Relaxed surfaces of Hf2AsTeSi2 (Pmma)

Miller indices refer to the conventional cell with roughly a = 5.2 Å, b = 5.2 Å, c = 8.5 Å. A slab's termination, or an adsorbate's site, needn't be the most stable one. Unless it was free, the lattice is the bulk crystal's, which may come from another functional.

A (001) slab (2 As, 4 Hf, 4 Si and 2 Te atoms), relaxed in RPBE:
12
Lattice="5.2497 0 0 0 5.2577 0 0 0 21.6145" pbc="T T F"
Te 2.625 1.314 7.221
As 0 3.943 7.88
Hf 0 1.314 8.711
Hf 2.625 3.943 8.651
Si 1.331 0 10.807
Si 3.919 0 10.807
Si 1.331 2.629 10.807
Si 3.919 2.629 10.807
Hf 0 3.943 12.904
Hf 2.625 1.314 12.963
As 0 1.314 13.734
Te 2.625 3.943 14.394

A (001) slab with H added as an adsorbate (4 As, 1 H, 8 Hf, 8 Si and 4 Te atoms), relaxed in RPBE with the first 16 atoms held:
25
Lattice="5.2497 5.2577 0 -5.2497 5.2577 0 0 0 21.6145" pbc="T T F"
Te -2.625 6.572 5.971
Te 2.625 6.572 5.971
As 0 3.943 6.63
As 0 9.201 6.63
Hf -2.625 3.943 7.401
Hf 2.625 3.943 7.401
Hf 0 1.314 7.461
Hf 0 6.572 7.461
Si -1.331 2.629 9.557
Si 1.331 2.629 9.557
Si -3.919 5.258 9.557
Si -1.331 5.258 9.557
Si 1.331 5.258 9.557
Si 3.919 5.258 9.557
Si -1.331 7.887 9.557
Si 1.331 7.887 9.557
Hf 0 3.956 11.658
Hf -2.608 6.572 11.699
Hf 2.608 6.572 11.699
Hf 0 9.188 11.658
As 0 6.572 12.523
As 0 1.314 12.664
Te -2.625 3.943 13.145
Te 2.625 3.943 13.145
H 0 1.314 14.198

A (001) slab with OH added as an adsorbate (4 As, 1 H, 8 Hf, 1 O, 8 Si and 4 Te atoms), relaxed in RPBE with the first 16 atoms held:
26
Lattice="5.2497 5.2577 0 -5.2497 5.2577 0 0 0 21.6145" pbc="T T F"
Te -2.625 6.572 5.971
Te 2.625 6.572 5.971
As 0 3.943 6.63
As 0 9.201 6.63
Hf -2.625 3.943 7.401
Hf 2.625 3.943 7.401
Hf 0 1.314 7.461
Hf 0 6.572 7.461
Si -1.331 2.629 9.557
Si 1.331 2.629 9.557
Si -3.919 5.258 9.557
Si -1.331 5.258 9.557
Si 1.331 5.258 9.557
Si 3.919 5.258 9.557
Si -1.331 7.887 9.557
Si 1.331 7.887 9.557
Hf 0 3.958 11.655
Hf -2.6 6.573 11.696
Hf 2.6 6.573 11.696
Hf 0 9.187 11.658
As 0 6.572 12.526
As 0 1.313 12.604
Te -2.622 3.946 13.152
Te 2.622 3.946 13.152
O 0 1.18 14.476
H 0 2.079 14.85
